Relaxed structures: F-43m BeTe(110) on Cmc21 HfGeTe4(010)

2 cells of BeTe(110) on 1 of HfGeTe4(010), with [1-10] along [100]; the film is strained by −0.3% and −2.2% in the plane and +1.0% along its normal. The learned potential PET-MAD placed the film on the substrate, for up to three pairs of terminations. DFT then relaxed up to 6 Å on each side of the interface, with the rest of the substrate held and the rest of the film rigid, and the same atoms of each slab alone.

The interface (20 Be, 6 Ge, 6 Hf and 44 Te atoms), relaxed in r2SCAN+rVV10:
76
Lattice="3.9803 0 0 0 11.0356 0 0 0 57.6" pbc="T T F"
Te 0.003 10.693 6.749
Te 0.002 2.099 7.995
Te 1.984 8.017 8.337
Hf 1.988 0.031 8.876
Te 1.99 4.679 10.002
Ge 3.978 7.636 10.101
Ge 1.988 2.111 10.779
Te 3.98 10.209 10.884
Hf 0 5.528 12.003
Te 0 2.525 12.527
Te 1.99 7.589 12.835
Te 1.99 5.193 14.169
Te 1.99 10.711 14.786
Te 1.99 2.071 16.12
Te 0 8.043 16.428
Hf 0 0.01 16.952
Te 0 4.68 18.101
Ge 1.99 7.607 18.175
Ge 0 2.09 18.878
Te 1.99 10.198 18.952
Hf 1.99 5.528 20.101
Te 1.99 2.525 20.624
Te 0 7.589 20.932
Te 0 5.193 22.266
Te 0 10.711 22.884
Te 0 2.071 24.218
Te 1.99 8.043 24.526
Hf 1.991 0.013 25.05
Te 1.993 4.692 26.202
Ge 0.001 7.615 26.269
Ge 1.992 2.103 26.964
Te 0.001 10.203 27.05
Hf 0.004 5.541 28.198
Te 0.001 2.516 28.711
Te 1.995 7.598 28.967
Te 1.996 5.282 30.441
Te 0.038 2.575 32.492
Te 0.03 8.139 32.459
Be 2.02 6.824 32.748
Be 2.028 1.445 33.088
Be 0.035 3.872 34.589
Te 2.025 5.264 34.592
Be 0.034 9.328 34.557
Te 2.024 10.731 34.646
Be 2.023 1.105 36.642
Te 0.033 2.497 36.611
Be 2.025 6.618 36.621
Te 0.034 8.005 36.612
Be 0.033 3.856 38.631
Te 2.023 5.246 38.63
Be 0.033 9.373 38.631
Te 2.023 10.764 38.63
Be 2.023 1.097 40.647
Te 0.033 2.487 40.646
Be 2.023 6.614 40.647
Te 0.033 8.005 40.646
Be 0.033 3.856 42.663
Te 2.023 5.246 42.662
Be 0.033 9.373 42.663
Te 2.023 10.764 42.662
Be 2.023 1.097 44.679
Te 0.033 2.487 44.678
Be 2.023 6.614 44.679
Te 0.033 8.005 44.678
Be 0.034 3.871 46.663
Te 2.025 5.259 46.696
Be 0.034 9.389 46.663
Te 2.025 10.777 46.696
Te 0.035 2.492 48.669
Te 0.035 8.009 48.669
Be 2.025 1.088 48.766
Be 2.025 6.606 48.766
Be 0.034 4.279 50.227
Be 0.034 9.797 50.227
Te 2.025 5.375 50.879
Te 2.025 10.893 50.879

The strained slab of F-43m BeTe(110) alone (20 Be and 20 Te atoms), relaxed in r2SCAN+rVV10:
40
Lattice="3.9803 0 0 0 11.0356 0 0 0 32" pbc="T T F"
Te 0.033 2.611 6.776
Te 0.036 8.129 6.776
Be 2.022 1.514 7.429
Be 2.025 7.032 7.428
Be 0.036 3.843 8.889
Be 0.036 9.36 8.888
Te 2.026 5.245 8.985
Te 2.026 10.761 8.983
Be 2.026 1.103 10.989
Te 0.036 2.492 10.957
Be 2.025 6.622 10.989
Te 0.035 8.01 10.956
Be 0.034 3.849 12.976
Te 2.025 5.239 12.975
Be 0.034 9.367 12.976
Te 2.025 10.757 12.975
Be 2.024 1.09 14.992
Te 0.035 2.48 14.991
Be 2.024 6.608 14.992
Te 0.035 7.998 14.991
Be 0.034 3.849 17.008
Te 2.025 5.239 17.007
Be 0.034 9.367 17.008
Te 2.025 10.757 17.007
Be 2.024 1.09 19.024
Te 0.035 2.48 19.023
Be 2.024 6.608 19.024
Te 0.035 7.998 19.023
Be 0.035 3.864 21.008
Te 2.026 5.252 21.041
Be 0.035 9.382 21.008
Te 2.026 10.77 21.041
Te 0.036 2.485 23.015
Te 0.036 8.003 23.015
Be 2.026 1.081 23.111
Be 2.026 6.599 23.111
Be 0.035 4.272 24.572
Be 0.035 9.79 24.572
Te 2.026 5.368 25.224
Te 2.026 10.886 25.224
